Relaxed structures: KAu2PO4

In KAu2PO4, every K atom was replaced by Na, Cs or Tl. Each began in the structure of KAu2PO4, and the atoms and the lattice relaxed within its symmetry.

NaAu2PO4 (I-42m), unstable to distortion according to a learned potential, relaxed in PBEsol (VASP):
{"group": "I-42m", "cell": {"a": 6.049, "c": 5.813}, "sites": [["Au", "4d", 0, 0.5, 0.25], ["Na", "2a", 0, 0, 0], ["O", "8i", 0.1488, 0.1488, 0.3426], ["P", "2b", 0, 0, 0.5]]}

CsAu2PO4 (I-42m), unstable to distortion according to a learned potential, relaxed in PBEsol (VASP):
{"group": "I-42m", "cell": {"a": 5.81, "c": 7.344}, "sites": [["Au", "4d", 0, 0.5, 0.25], ["Cs", "2a", 0, 0, 0], ["O", "8i", 0.1563, 0.1563, 0.378], ["P", "2b", 0, 0, 0.5]]}

TlAu2PO4 (I-42m), unstable to distortion according to a learned potential, relaxed in PBEsol (VASP):
{"group": "I-42m", "cell": {"a": 5.77, "c": 7.022}, "sites": [["Au", "4d", 0, 0.5, 0.25], ["O", "8i", 0.1573, 0.1573, 0.3731], ["P", "2b", 0, 0, 0.5], ["Tl", "2a", 0, 0, 0]]}

TlAu2PO4 (I-42m), held on the lattice of KAu2PO4, relaxed in r2SCAN (VASP):
{"group": "I-42m", "cell": {"a": 5.932, "c": 6.598}, "sites": [["Au", "4d", 0, 0.5, 0.25], ["O", "8i", 0.1531, 0.1531, 0.3688], ["P", "2b", 0, 0, 0.5], ["Tl", "2a", 0, 0, 0]]}

TlAu2PO4 (I-42m), held on the lattice of KAu2PO4, relaxed in PBEsol (VASP):
{"group": "I-42m", "cell": {"a": 5.9, "c": 6.526}, "sites": [["Au", "4d", 0, 0.5, 0.25], ["O", "8i", 0.1556, 0.1556, 0.367], ["P", "2b", 0, 0, 0.5], ["Tl", "2a", 0, 0, 0]]}
